Relaxed surfaces of Tb2Pt6Al (C2/m)

Miller indices refer to the conventional cell with roughly a = 9.7 Å, b = 5.6 Å, c = 6.3 Å, beta = 104.0°. A slab's termination, or an adsorbate's site, needn't be the most stable one. Unless it was free, the lattice is the bulk crystal's, which may come from another functional.

A (001) slab (3 Al, 18 Pt and 6 Tb atoms), relaxed in r2SCAN+rVV10:
27
Lattice="5.5315 0 0 2.7373 4.8067 0 0 0 31.1317" pbc="T T F"
Pt 2.849 0.085 7.742
Pt 1.484 2.433 7.742
Pt 0.14 0.082 7.757
Tb 4.248 2.469 8.749
Al 6.985 4.061 9.566
Tb 1.485 0.863 10.358
Pt 4.246 0.907 11.397
Pt 2.89 3.241 11.397
Pt 5.6 3.255 11.404
Pt 5.697 1.654 13.707
Pt 4.257 4.132 13.707
Pt 7.074 4.112 13.717
Tb 2.928 1.702 14.731
Al 5.673 3.298 15.566
Tb 0.15 0.087 16.4
Pt 2.911 0.135 17.425
Pt 1.558 2.463 17.425
Pt 4.272 2.484 17.415
Pt 4.363 0.881 19.734
Pt 5.747 3.341 19.728
Pt 2.925 3.355 19.734
Tb 1.593 0.926 20.774
Al 4.361 2.535 21.566
Tb 7.099 4.126 22.383
Pt 2.937 1.707 23.375
Pt 5.76 1.704 23.39
Pt 4.331 4.162 23.39
